Relaxed structures from a DFT study of an adatom of Y on free-standing monolayer 2H-MoSe2

They can include metastable forms and reference structures, such as a clean host or a free molecule. Learned potentials proposed many of the starting structures, and made any amorphous part.

A slab (Mo36Se72Y, charge +1, net moment 2 μB), relaxed in r2SCAN+rVV10:
109
Lattice="19.822 0 0 -9.911 17.1663 0 0 0 19" pbc="T T F"
Se 6.606 1.9 7.032
Se 9.914 1.9 7.032
Se 4.952 4.766 7.027
Se 8.26 4.765 7.012
Se 11.567 4.766 7.028
Se 3.297 7.63 7.032
Se 6.605 7.631 7.012
Se 9.914 7.631 7.012
Se 13.222 7.63 7.032
Se -4.953 10.491 7.044
Se 1.651 10.491 7.044
Se 4.952 10.495 7.032
Se 8.26 10.495 7.027
Se 11.568 10.495 7.032
Se -1.651 16.21 7.044
Se 3.3 1.899 7.078
Se 13.22 1.899 7.078
Se 1.643 4.768 7.078
Se 14.876 4.768 7.078
Se -3.296 7.608 7.068
Se -0.006 7.608 7.068
Se -1.651 10.483 7.051
Se -6.621 13.367 7.068
Se -3.309 13.355 7.051
Se 0.007 13.355 7.051
Se 3.319 13.367 7.068
Se 6.604 13.36 7.078
Se 9.916 13.359 7.078
Se -4.976 16.217 7.068
Se 1.674 16.217 7.068
Se -0.012 1.9 7.218
Se 16.532 1.9 7.219
Se -1.651 4.705 7.165
Se -8.313 16.244 7.165
Se 5.011 16.244 7.165
Se 8.26 16.226 7.218
Mo 6.611 0.001 8.704
Mo 9.909 0.001 8.704
Mo 4.975 2.868 8.702
Mo 8.26 2.863 8.68
Mo 11.545 2.868 8.702
Mo 3.32 5.734 8.702
Mo 6.613 5.724 8.672
Mo 9.907 5.724 8.672
Mo 13.199 5.734 8.702
Mo -4.957 8.584 8.704
Mo -1.651 8.583 8.72
Mo 1.655 8.584 8.704
Mo 4.958 8.581 8.68
Mo 8.26 8.577 8.672
Mo 11.561 8.581 8.68
Mo -6.607 11.441 8.704
Mo -3.304 11.444 8.704
Mo 0.001 11.444 8.705
Mo 3.304 11.441 8.704
Mo 6.605 11.424 8.702
Mo 9.914 11.423 8.702
Mo -4.955 14.305 8.72
Mo -1.651 14.305 8.705
Mo 1.653 14.305 8.72
Mo 3.318 0.005 8.761
Mo 13.201 0.005 8.761
Mo 1.716 2.897 8.762
Mo 14.804 2.897 8.762
Mo 0.012 5.731 8.761
Mo 16.507 5.731 8.761
Mo 8.26 14.233 8.763
Mo 4.954 14.29 8.761
Mo 11.566 14.29 8.761
Mo 16.536 0.008 8.886
Mo 19.807 0.009 8.885
Mo 18.171 2.843 8.886
Se 4.985 4.784 10.349
Se 8.26 4.775 10.331
Se 11.535 4.784 10.35
Se 6.614 7.626 10.331
Se 9.906 7.626 10.331
Se 8.26 10.457 10.35
Se 3.384 1.924 10.4
Se 6.629 1.915 10.353
Se 9.89 1.915 10.353
Se 13.137 1.924 10.401
Se -1.651 4.83 10.448
Se 1.706 4.828 10.4
Se 14.813 4.827 10.401
Se 3.322 7.643 10.353
Se 13.198 7.644 10.353
Se -3.313 7.66 10.387
Se 0.011 7.66 10.387
Se -4.956 10.49 10.361
Se -1.651 10.498 10.366
Se 1.653 10.49 10.361
Se 4.952 10.468 10.353
Se 11.567 10.468 10.353
Se -6.585 13.327 10.387
Se -3.296 13.347 10.366
Se -0.006 13.347 10.366
Se 3.283 13.327 10.387
Se 6.583 13.275 10.401
Se 9.937 13.274 10.4
Se -8.205 16.182 10.448
Se -4.923 16.206 10.387
Se -1.651 16.213 10.361
Se 1.62 16.206 10.387
Se 4.903 16.182 10.448
Se 0.201 2.023 10.57
Se 16.32 2.022 10.571
Se 8.26 15.981 10.57
Y 18.173 0.953 11.988

A slab (Mo36Se72Y, charge +1), relaxed in r2SCAN+rVV10:
109
Lattice="19.822 0 0 -9.911 17.1663 0 0 0 19" pbc="T T F"
Se 6.616 1.902 7.029
Se 9.92 1.905 7.032
Se 4.965 4.774 7.018
Se 8.269 4.771 7.019
Se 11.572 4.771 7.042
Se 3.303 7.64 7.028
Se 6.614 7.637 7.019
Se 9.919 7.634 7.029
Se 1.646 10.488 7.041
Se 4.957 10.499 7.031
Se 8.266 10.497 7.042
Se -0.002 13.351 7.045
Se -1.657 16.21 7.041
Se 3.315 1.897 7.062
Se 13.235 1.911 7.084
Se 1.649 4.783 7.062
Se 14.873 4.764 7.089
Se -3.301 7.606 7.074
Se -0.011 7.604 7.066
Se 13.222 7.63 7.053
Se -4.958 10.489 7.057
Se -1.658 10.479 7.055
Se 11.567 10.497 7.053
Se -6.626 13.366 7.075
Se -3.317 13.353 7.056
Se 3.312 13.36 7.058
Se 6.62 13.366 7.083
Se 9.911 13.359 7.089
Se -4.983 16.215 7.067
Se 1.663 16.216 7.058
Se 4.985 16.23 7.121
Se 0.024 1.921 7.155
Se 16.539 1.897 7.209
Se -1.66 4.682 7.175
Se -8.338 16.249 7.176
Se 8.26 16.235 7.207
Mo 6.606 0.002 8.701
Mo 9.905 0.002 8.699
Mo 1.728 2.905 8.738
Mo 4.983 2.875 8.691
Mo 8.266 2.864 8.681
Mo 11.549 2.866 8.707
Mo 3.33 5.739 8.691
Mo 6.617 5.728 8.675
Mo 9.91 5.726 8.686
Mo 13.204 5.73 8.721
Mo -4.954 8.584 8.72
Mo -1.652 8.576 8.724
Mo 1.653 8.581 8.701
Mo 4.962 8.587 8.681
Mo 8.262 8.58 8.686
Mo 11.562 8.583 8.701
Mo -6.606 11.445 8.72
Mo -3.306 11.443 8.712
Mo -0.002 11.442 8.703
Mo 3.303 11.438 8.698
Mo 6.604 11.429 8.706
Mo 9.913 11.43 8.721
Mo -4.962 14.309 8.725
Mo -1.654 14.305 8.703
Mo 1.647 14.302 8.71
Mo 4.946 14.296 8.747
Mo 3.291 17.163 8.747
Mo 3.313 0.013 8.755
Mo 14.824 2.899 8.777
Mo 0.016 5.724 8.754
Mo 16.495 5.728 8.763
Mo 8.271 14.249 8.776
Mo 11.556 14.282 8.763
Mo -0.052 0.095 8.86
Mo -1.595 2.77 8.86
Mo 6.566 17.142 8.859
Se 6.63 1.917 10.348
Se 4.986 4.786 10.345
Se 8.259 4.773 10.338
Se 3.323 7.644 10.348
Se 6.611 7.627 10.338
Se 9.905 7.626 10.349
Se 3.393 1.932 10.386
Se 9.893 1.91 10.354
Se 13.146 1.913 10.397
Se -1.648 4.779 10.424
Se 1.717 4.834 10.385
Se 11.537 4.778 10.363
Se 14.822 4.822 10.418
Se 0.012 7.647 10.384
Se 13.202 7.643 10.371
Se -3.306 7.652 10.398
Se -4.953 10.492 10.376
Se -1.649 10.495 10.369
Se 1.652 10.487 10.357
Se 4.949 10.473 10.354
Se 8.254 10.463 10.362
Se 11.568 10.472 10.37
Se -6.589 13.338 10.399
Se -0.007 13.347 10.362
Se 3.278 13.325 10.376
Se 6.578 13.289 10.396
Se 9.935 13.287 10.417
Se -3.299 13.351 10.369
Se -8.25 16.211 10.424
Se -4.934 16.214 10.385
Se -1.655 16.214 10.358
Se 1.617 16.203 10.376
Se 4.874 16.166 10.441
Se 16.323 1.923 10.554
Se 0.281 2.071 10.595
Se 8.174 16.033 10.555
Y 18.293 1.022 11.982

A slab (Mo36Se72Y, charge +1, net moment 2 μB), relaxed in r2SCAN+rVV10:
109
Lattice="19.822 0 0 -9.911 17.1663 0 0 0 19" pbc="T T F"
Se 3.312 1.904 6.896
Se 6.611 1.905 6.878
Se 9.915 1.905 6.876
Se 13.219 1.907 6.895
Se -1.651 4.768 6.906
Se 1.655 4.771 6.892
Se 4.96 4.766 6.873
Se 8.264 4.766 6.866
Se 11.568 4.766 6.877
Se 14.869 4.765 6.894
Se -3.304 7.624 6.891
Se -0.002 7.624 6.889
Se 3.304 7.632 6.869
Se 6.612 7.627 6.863
Se 9.916 7.627 6.866
Se 13.219 7.628 6.876
Se -4.957 10.493 6.882
Se -1.655 10.49 6.881
Se 1.65 10.492 6.875
Se 4.954 10.49 6.869
Se 8.264 10.489 6.873
Se 11.567 10.489 6.878
Se 6.608 13.348 6.892
Se 9.918 13.347 6.896
Se -6.618 13.361 6.901
Se -3.311 13.356 6.886
Se -0.001 13.355 6.882
Se 3.308 13.356 6.889
Se -8.281 16.226 6.94
Se -4.969 16.218 6.901
Se -1.655 16.213 6.882
Se 1.657 16.216 6.892
Se 4.956 16.212 6.906
Se 0.004 1.9 6.957
Se 16.532 1.9 6.95
Se 8.268 16.213 6.956
Mo 6.61 0.003 8.544
Mo 9.907 0.002 8.54
Mo 4.969 2.865 8.542
Mo 8.264 2.864 8.531
Mo 11.557 2.861 8.541
Mo 3.316 5.733 8.535
Mo 6.615 5.723 8.524
Mo 9.912 5.722 8.526
Mo 13.212 5.727 8.541
Mo -4.959 8.586 8.54
Mo -1.652 8.586 8.544
Mo 1.656 8.586 8.534
Mo 4.96 8.581 8.523
Mo 8.263 8.577 8.524
Mo 11.563 8.579 8.531
Mo -3.305 11.445 8.54
Mo -0.001 11.445 8.537
Mo 3.304 11.44 8.534
Mo 6.605 11.429 8.535
Mo 9.915 11.431 8.542
Mo 13.213 11.441 8.544
Mo -1.653 14.307 8.541
Mo 1.65 14.304 8.544
Mo 3.304 0.008 8.576
Mo 13.212 0.002 8.562
Mo -1.64 2.91 8.591
Mo 1.701 2.881 8.562
Mo 14.841 2.876 8.56
Mo -3.306 5.724 8.562
Mo 0.003 5.726 8.56
Mo -4.957 14.307 8.553
Mo 4.954 14.301 8.561
Mo 8.267 14.254 8.562
Mo 11.556 14.302 8.576
Mo 6.572 17.132 8.592
Mo -9.898 17.159 8.633
Se 3.348 1.922 10.224
Se 6.623 1.913 10.197
Se 9.904 1.91 10.196
Se 13.187 1.916 10.216
Se 0.06 1.982 10.244
Se -1.652 4.817 10.244
Se 1.686 4.805 10.21
Se 4.973 4.78 10.19
Se 8.262 4.773 10.185
Se 11.554 4.774 10.193
Se 14.846 4.789 10.215
Se -3.309 7.644 10.204
Se 0.008 7.646 10.202
Se 3.315 7.64 10.189
Se 6.612 7.627 10.181
Se 9.909 7.625 10.185
Se 13.209 7.634 10.196
Se -4.955 10.49 10.199
Se -1.651 10.495 10.198
Se 1.652 10.491 10.193
Se 4.953 10.476 10.189
Se 8.258 10.47 10.19
Se 11.566 10.474 10.197
Se -6.599 13.338 10.213
Se -3.3 13.35 10.202
Se -0.003 13.349 10.198
Se 3.294 13.337 10.202
Se 6.593 13.304 10.21
Se 9.921 13.306 10.224
Se 8.225 16.123 10.244
Se -4.939 16.213 10.213
Se -1.651 16.213 10.199
Se 1.637 16.21 10.204
Se 4.914 16.19 10.244
Se 16.499 1.919 10.266
Se -8.225 16.193 10.262
Y 18.269 0.896 12.137

A slab (Mo36Se72Y, charge +2, net moment 1 μB), relaxed in HSE06:
109
Lattice="19.6876 0 0 -9.8438 17.05 0 0 0 19" pbc="T T F"
Se 3.286 1.897 6.915
Se 6.561 1.899 6.892
Se 9.845 1.899 6.88
Se 13.13 1.9 6.896
Se 16.409 1.895 6.93
Se -1.645 4.723 6.912
Se 1.646 4.725 6.907
Se 4.926 4.732 6.891
Se 8.206 4.737 6.877
Se 11.486 4.737 6.879
Se 14.765 4.731 6.896
Se -3.284 7.573 6.884
Se 0 7.566 6.887
Se 3.285 7.574 6.878
Se 6.568 7.576 6.877
Se 9.846 7.577 6.877
Se 13.123 7.576 6.88
Se -4.926 10.42 6.882
Se -1.643 10.418 6.877
Se 1.644 10.418 6.875
Se 4.928 10.419 6.878
Se 8.211 10.42 6.891
Se 11.481 10.42 6.893
Se -6.573 13.265 6.909
Se -3.291 13.267 6.887
Se 0.001 13.265 6.877
Se 3.292 13.268 6.886
Se 6.577 13.263 6.908
Se 9.846 13.259 6.917
Se -4.93 16.111 6.908
Se -1.643 16.108 6.881
Se 1.644 16.109 6.883
Se 4.931 16.116 6.912
Se 0 1.883 6.973
Se -8.219 16.113 6.971
Se 8.211 16.108 6.973
Mo 6.571 0.005 8.545
Mo 9.844 0.004 8.532
Mo 13.117 0.004 8.549
Mo 8.208 2.846 8.534
Mo 11.481 2.846 8.537
Mo 3.291 5.69 8.543
Mo 6.57 5.685 8.533
Mo 9.845 5.684 8.53
Mo 13.121 5.685 8.537
Mo 16.4 5.689 8.549
Mo -1.642 8.524 8.532
Mo 1.645 8.524 8.53
Mo 4.926 8.523 8.528
Mo 8.206 8.52 8.533
Mo 11.484 8.52 8.535
Mo 14.763 8.524 8.533
Mo -3.282 11.366 8.532
Mo 0.001 11.367 8.525
Mo 3.285 11.365 8.529
Mo 6.562 11.356 8.543
Mo 13.126 11.359 8.546
Mo -1.64 14.211 8.531
Mo 1.642 14.211 8.531
Mo 3.298 0.024 8.584
Mo 16.383 0.013 8.595
Mo 19.685 0.001 8.639
Mo 1.673 2.848 8.584
Mo 4.931 2.846 8.559
Mo 14.757 2.848 8.565
Mo 18.027 2.856 8.595
Mo 0 5.679 8.554
Mo 9.846 11.358 8.56
Mo -4.925 14.211 8.554
Mo 4.927 14.212 8.553
Mo 8.213 14.178 8.586
Mo 11.477 14.184 8.586
Se 3.317 1.912 10.235
Se 6.585 1.9 10.197
Se 9.843 1.897 10.186
Se 13.101 1.9 10.201
Se 16.372 1.916 10.238
Se 0.01 1.973 10.246
Se 8.209 4.74 10.185
Se 11.478 4.741 10.187
Se -1.655 4.778 10.217
Se 1.663 4.772 10.207
Se 4.939 4.754 10.195
Se 14.75 4.755 10.201
Se -3.285 7.592 10.189
Se 0.003 7.59 10.187
Se 3.288 7.59 10.185
Se 6.565 7.577 10.183
Se 9.844 7.571 10.185
Se 13.124 7.578 10.186
Se -4.914 10.412 10.188
Se -1.637 10.422 10.18
Se 1.64 10.421 10.178
Se 4.915 10.409 10.185
Se 8.197 10.397 10.196
Se 11.492 10.398 10.198
Se -6.541 13.231 10.211
Se 6.541 13.224 10.208
Se 9.848 13.223 10.236
Se -3.27 13.256 10.188
Se 0.001 13.259 10.179
Se 3.272 13.254 10.187
Se -4.885 16.102 10.209
Se -1.629 16.101 10.188
Se 1.627 16.1 10.188
Se 4.878 16.096 10.216
Se 8.136 16.055 10.243
Se -8.146 16.073 10.254
Y -9.829 17.043 12.125

A slab (Mo36Se72Y, charge +2, net moment 1 μB), relaxed in HSE06:
109
Lattice="19.6876 0 0 -9.8438 17.05 0 0 0 19" pbc="T T F"
Se 6.565 1.889 7.022
Se 9.853 1.892 7.025
Se 4.924 4.732 7.01
Se 8.211 4.732 7
Se 11.495 4.73 7.028
Se -0.008 7.558 7.044
Se 3.278 7.579 7.004
Se 6.566 7.576 6.991
Se 9.851 7.574 7.001
Se 13.132 7.571 7.026
Se -4.926 10.421 7.032
Se -1.646 10.414 7.029
Se 1.637 10.421 7.015
Se 4.919 10.422 7.004
Se 8.208 10.42 7.011
Se 11.49 10.42 7.023
Se -3.295 13.269 7.038
Se 0.001 13.268 7.028
Se 3.294 13.277 7.043
Se -1.644 16.105 7.031
Se 3.284 1.884 7.066
Se 13.145 1.898 7.083
Se -1.645 4.687 7.133
Se 1.637 4.733 7.056
Se 14.772 4.718 7.083
Se -3.281 7.556 7.054
Se -6.584 13.281 7.063
Se 6.564 13.266 7.057
Se 9.854 13.265 7.067
Se -4.949 16.112 7.063
Se 1.659 16.113 7.053
Se 4.961 16.13 7.132
Se -0.011 1.889 7.203
Se 16.427 1.883 7.213
Se -8.265 16.139 7.168
Se 8.202 16.115 7.202
Mo 6.571 5.686 8.649
Mo 4.925 8.523 8.648
Mo 8.205 8.517 8.649
Mo 6.564 0.003 8.689
Mo 9.84 0.003 8.686
Mo 13.117 0.004 8.742
Mo 8.207 2.845 8.665
Mo 11.472 2.846 8.697
Mo 1.708 2.88 8.741
Mo 4.943 2.851 8.684
Mo 0.007 5.69 8.732
Mo 3.299 5.7 8.672
Mo 9.842 5.684 8.659
Mo 13.115 5.693 8.698
Mo 16.399 5.688 8.743
Mo -1.641 8.526 8.691
Mo 1.646 8.527 8.669
Mo 11.483 8.52 8.666
Mo 14.761 8.526 8.687
Mo 6.557 11.343 8.672
Mo 9.846 11.344 8.685
Mo -3.284 11.367 8.682
Mo -0.001 11.367 8.673
Mo 3.282 11.361 8.669
Mo 13.123 11.364 8.689
Mo 8.204 14.132 8.742
Mo -4.928 14.212 8.706
Mo -1.642 14.21 8.682
Mo 1.64 14.208 8.691
Mo 4.919 14.198 8.732
Mo 3.291 0.015 8.752
Mo 14.724 2.866 8.778
Mo 11.476 14.193 8.752
Mo 19.652 0.019 8.873
Mo -1.63 2.863 8.864
Mo 6.548 17.03 8.862
Se 6.587 1.905 10.331
Se 9.821 1.899 10.334
Se 8.202 4.745 10.309
Se 4.951 4.76 10.319
Se 11.456 4.752 10.336
Se 0.016 7.613 10.347
Se 3.3 7.597 10.315
Se 6.566 7.576 10.299
Se 9.835 7.575 10.309
Se 13.109 7.595 10.335
Se -4.921 10.421 10.336
Se -1.638 10.428 10.332
Se 1.642 10.419 10.32
Se 4.915 10.394 10.315
Se 8.197 10.383 10.319
Se 11.487 10.394 10.331
Se 3.258 13.23 10.347
Se -3.274 13.257 10.339
Se -0.006 13.254 10.332
Se -1.641 16.101 10.336
Se 3.365 1.921 10.381
Se 13.049 1.903 10.39
Se -1.637 4.825 10.426
Se 1.701 4.806 10.366
Se 14.721 4.797 10.39
Se -3.289 7.614 10.357
Se -6.544 13.237 10.367
Se 6.531 13.174 10.366
Se 9.863 13.176 10.381
Se -8.163 16.08 10.432
Se -4.891 16.1 10.367
Se 1.606 16.091 10.356
Se 4.846 16.055 10.425
Se 16.29 1.96 10.486
Se 0.173 2.063 10.511
Se 8.142 15.871 10.508
Y 18.163 0.883 12.009

A slab (Mo36Se72Y, charge +1, net moment 2 μB), relaxed in HSE06:
109
Lattice="19.6876 0 0 -9.8438 17.05 0 0 0 19" pbc="T T F"
Se 0 1.874 6.937
Se 3.286 1.887 6.89
Se 6.56 1.895 6.874
Se 9.844 1.895 6.865
Se 13.128 1.895 6.874
Se 16.403 1.888 6.89
Se -1.643 4.733 6.875
Se 1.643 4.733 6.875
Se 4.923 4.729 6.87
Se 8.204 4.733 6.86
Se 11.484 4.733 6.86
Se 14.765 4.729 6.87
Se -3.283 7.577 6.859
Se 0 7.573 6.864
Se 3.283 7.577 6.859
Se 6.564 7.575 6.858
Se 9.844 7.575 6.857
Se 13.124 7.575 6.858
Se -4.924 10.421 6.861
Se -1.642 10.422 6.859
Se 1.642 10.422 6.859
Se 4.924 10.421 6.861
Se 8.206 10.418 6.868
Se 11.482 10.419 6.868
Se -6.573 13.266 6.886
Se -3.289 13.269 6.871
Se 0 13.266 6.864
Se 3.29 13.268 6.871
Se 6.573 13.266 6.886
Se 9.844 13.256 6.883
Se -8.216 16.115 6.943
Se -4.93 16.11 6.892
Se -1.643 16.106 6.868
Se 1.643 16.106 6.868
Se 4.931 16.11 6.891
Se 8.217 16.115 6.943
Mo 6.57 0.003 8.529
Mo 9.844 0.002 8.517
Mo 13.118 0.003 8.528
Mo 4.927 2.842 8.534
Mo 8.206 2.844 8.517
Mo 11.482 2.844 8.517
Mo 14.762 2.843 8.534
Mo 1.669 2.854 8.544
Mo 18.018 2.854 8.544
Mo 0 5.684 8.524
Mo 3.287 5.689 8.518
Mo 6.567 5.683 8.512
Mo 9.844 5.682 8.509
Mo 13.122 5.683 8.512
Mo 16.401 5.689 8.518
Mo -1.642 8.527 8.51
Mo 1.642 8.527 8.51
Mo 4.924 8.524 8.509
Mo 8.204 8.519 8.511
Mo 11.483 8.519 8.511
Mo 14.764 8.525 8.509
Mo -3.283 11.367 8.513
Mo 0 11.368 8.51
Mo 3.283 11.367 8.513
Mo 6.562 11.358 8.52
Mo 9.844 11.357 8.53
Mo 13.126 11.358 8.52
Mo -4.925 14.211 8.535
Mo -1.64 14.21 8.518
Mo 1.641 14.21 8.518
Mo 4.925 14.211 8.534
Mo 8.219 14.183 8.549
Mo 11.469 14.183 8.548
Mo 0.001 -0.001 8.616
Mo 3.297 0.017 8.567
Mo 16.391 0.018 8.567
Se 3.297 1.915 10.21
Se 6.577 1.9 10.178
Se 9.844 1.897 10.168
Se 13.111 1.9 10.178
Se 16.391 1.915 10.21
Se 0 1.967 10.232
Se 4.931 4.749 10.171
Se 8.207 4.74 10.164
Se 11.481 4.74 10.164
Se 14.757 4.749 10.171
Se -1.654 4.767 10.18
Se 1.654 4.767 10.181
Se -3.284 7.587 10.163
Se 0 7.588 10.163
Se 3.285 7.587 10.163
Se 6.564 7.576 10.161
Se 9.844 7.572 10.162
Se 13.124 7.576 10.161
Se -4.917 10.412 10.165
Se -1.639 10.42 10.161
Se 1.64 10.42 10.161
Se 4.918 10.412 10.165
Se 8.199 10.401 10.17
Se 11.489 10.401 10.17
Se -6.553 13.235 10.182
Se 6.553 13.235 10.182
Se 9.844 13.222 10.208
Se -3.275 13.255 10.171
Se 0 13.258 10.166
Se 3.275 13.255 10.171
Se -8.146 16.075 10.232
Se -4.889 16.1 10.191
Se -1.631 16.101 10.172
Se 1.632 16.101 10.172
Se 4.889 16.1 10.191
Se 8.146 16.075 10.232
Y 0 0.078 12.143

A slab (Mo36Se72Y, charge +1, net moment 2 μB), relaxed in HSE06:
109
Lattice="19.6876 0 0 -9.8438 17.05 0 0 0 19" pbc="T T F"
Se 6.56 1.887 7.044
Se 9.847 1.887 7.044
Se 4.918 4.733 7.04
Se 8.204 4.733 7.023
Se 11.49 4.733 7.04
Se 3.274 7.579 7.044
Se 6.56 7.579 7.023
Se 9.848 7.58 7.023
Se 13.134 7.579 7.044
Se 4.918 10.426 7.044
Se 8.204 10.425 7.04
Se 11.49 10.426 7.044
Se 3.276 1.885 7.094
Se 13.132 1.885 7.093
Se 1.63 4.735 7.094
Se 14.777 4.734 7.094
Se -3.274 7.556 7.082
Se -0.006 7.556 7.082
Se -4.919 10.421 7.056
Se -1.64 10.412 7.063
Se 1.639 10.421 7.056
Se -6.577 13.278 7.082
Se -3.287 13.265 7.063
Se 0.007 13.265 7.063
Se 3.297 13.278 7.082
Se 6.559 13.271 7.094
Se 9.848 13.271 7.094
Se -4.943 16.107 7.082
Se -1.64 16.101 7.056
Se 1.663 16.108 7.082
Se -0.014 1.886 7.24
Se 16.423 1.886 7.24
Se -1.64 4.67 7.184
Se -8.259 16.136 7.184
Se 4.98 16.136 7.184
Se 8.204 16.119 7.238
Mo 6.566 0.001 8.71
Mo 9.842 0 8.709
Mo 4.942 2.849 8.708
Mo 8.204 2.844 8.684
Mo 11.466 2.849 8.708
Mo 3.298 5.696 8.708
Mo 6.568 5.686 8.676
Mo 9.84 5.686 8.676
Mo 13.11 5.696 8.707
Mo -4.923 8.527 8.709
Mo -1.64 8.525 8.726
Mo 1.643 8.527 8.709
Mo 4.924 8.524 8.684
Mo 8.204 8.52 8.676
Mo 11.484 8.524 8.684
Mo 6.56 11.346 8.708
Mo 9.848 11.346 8.708
Mo -6.561 11.364 8.709
Mo -3.281 11.366 8.71
Mo 0.001 11.366 8.71
Mo 3.281 11.364 8.709
Mo -4.921 14.208 8.726
Mo -1.64 14.209 8.71
Mo 1.642 14.208 8.726
Mo 3.297 0.005 8.77
Mo 13.11 0.005 8.77
Mo 1.704 2.877 8.773
Mo 14.704 2.877 8.773
Mo 0.012 5.694 8.77
Mo 16.396 5.694 8.77
Mo 8.204 14.137 8.774
Mo 4.919 14.193 8.77
Mo 11.488 14.193 8.77
Mo 16.423 0.007 8.902
Mo 19.674 0.007 8.903
Mo 18.048 2.827 8.903
Se 8.204 4.743 10.327
Se 4.952 4.753 10.347
Se 11.456 4.753 10.347
Se 6.569 7.574 10.327
Se 9.839 7.574 10.327
Se 8.204 10.385 10.347
Se 3.364 1.912 10.402
Se 6.586 1.903 10.35
Se 9.822 1.903 10.35
Se 13.044 1.912 10.402
Se 1.697 4.798 10.402
Se 14.71 4.798 10.402
Se -3.292 7.611 10.387
Se 0.012 7.611 10.387
Se 3.3 7.593 10.35
Se 13.108 7.593 10.35
Se -4.921 10.419 10.359
Se -1.64 10.428 10.365
Se 1.642 10.419 10.359
Se 4.919 10.396 10.35
Se 11.489 10.396 10.35
Se -6.538 13.235 10.387
Se 3.259 13.235 10.387
Se 6.537 13.181 10.402
Se 9.871 13.181 10.402
Se -3.273 13.257 10.365
Se -0.007 13.257 10.365
Se -4.887 16.095 10.387
Se -1.64 16.103 10.36
Se 1.607 16.096 10.387
Se -1.64 4.806 10.453
Se -8.143 16.068 10.452
Se 4.863 16.068 10.452
Se 0.206 2.014 10.577
Se 16.201 2.015 10.577
Se 8.205 15.863 10.576
Y 18.046 0.943 11.977

A slab (Mo36Se72Y, charge +1), relaxed in HSE06:
109
Lattice="19.6876 0 0 -9.8438 17.05 0 0 0 19" pbc="T T F"
Se -0.005 1.882 6.949
Se 3.289 1.892 6.894
Se 6.562 1.896 6.889
Se 9.846 1.897 6.884
Se 13.13 1.899 6.897
Se 16.407 1.893 6.918
Se -1.646 4.733 6.9
Se 1.643 4.734 6.891
Se 4.924 4.732 6.886
Se 8.206 4.736 6.878
Se 11.486 4.736 6.883
Se 14.765 4.731 6.896
Se -3.283 7.576 6.885
Se -0.002 7.572 6.886
Se 3.283 7.578 6.875
Se 6.566 7.577 6.875
Se 9.846 7.577 6.877
Se 13.125 7.576 6.883
Se -4.923 10.42 6.883
Se -1.643 10.42 6.881
Se 1.64 10.421 6.877
Se 4.923 10.42 6.875
Se 8.209 10.421 6.884
Se 11.484 10.42 6.887
Se -6.565 13.265 6.902
Se -3.287 13.266 6.89
Se -0.001 13.265 6.882
Se 3.286 13.268 6.886
Se 6.566 13.263 6.891
Se 9.85 13.255 6.89
Se -8.212 16.11 6.946
Se -4.926 16.107 6.904
Se -1.641 16.105 6.885
Se 1.643 16.107 6.887
Se 4.925 16.112 6.904
Se 8.211 16.115 6.949
Mo 6.571 0.004 8.542
Mo 9.843 0.003 8.536
Mo 13.119 0.004 8.548
Mo 4.927 2.843 8.548
Mo 8.206 2.846 8.534
Mo 11.482 2.846 8.539
Mo -3.286 5.69 8.546
Mo -0.002 5.682 8.545
Mo 3.287 5.691 8.533
Mo 6.567 5.685 8.529
Mo 9.844 5.684 8.53
Mo 13.122 5.685 8.538
Mo -4.923 8.526 8.534
Mo -1.641 8.527 8.534
Mo 1.643 8.526 8.528
Mo 4.924 8.525 8.525
Mo 8.205 8.522 8.528
Mo 11.483 8.522 8.533
Mo -3.281 11.367 8.535
Mo 0 11.368 8.53
Mo 3.283 11.366 8.529
Mo 6.56 11.36 8.532
Mo 9.846 11.363 8.545
Mo 13.127 11.36 8.54
Mo -1.64 14.21 8.536
Mo 1.64 14.21 8.535
Mo 4.923 14.212 8.546
Mo 8.214 14.179 8.549
Mo 3.293 0.025 8.568
Mo 16.382 0.01 8.582
Mo 14.762 2.845 8.559
Mo 1.672 2.851 8.553
Mo 18.026 2.863 8.578
Mo -4.921 14.21 8.551
Mo 11.469 14.186 8.561
Mo -9.84 17.048 8.612
Se 3.299 1.912 10.22
Se 6.576 1.9 10.192
Se 9.842 1.898 10.187
Se 13.109 1.899 10.2
Se 16.39 1.907 10.228
Se 0.001 1.96 10.23
Se 4.931 4.749 10.185
Se 8.205 4.741 10.183
Se 11.479 4.741 10.187
Se 14.755 4.75 10.198
Se -1.65 4.774 10.21
Se 1.658 4.761 10.194
Se -3.284 7.59 10.188
Se 0.004 7.587 10.184
Se 3.286 7.586 10.18
Se 6.564 7.579 10.178
Se 9.842 7.576 10.182
Se 13.123 7.58 10.185
Se -4.918 10.415 10.188
Se -1.637 10.421 10.183
Se 1.642 10.42 10.179
Se 4.919 10.413 10.18
Se 8.198 10.407 10.183
Se 11.487 10.407 10.189
Se -6.555 13.24 10.198
Se 6.553 13.237 10.193
Se 9.84 13.237 10.218
Se -3.274 13.257 10.191
Se 0.001 13.259 10.184
Se 3.276 13.255 10.185
Se -4.896 16.106 10.2
Se -1.633 16.103 10.189
Se 1.63 16.101 10.19
Se 4.886 16.094 10.211
Se 8.15 16.072 10.238
Se -8.159 16.081 10.254
Y 0 0.015 12.125
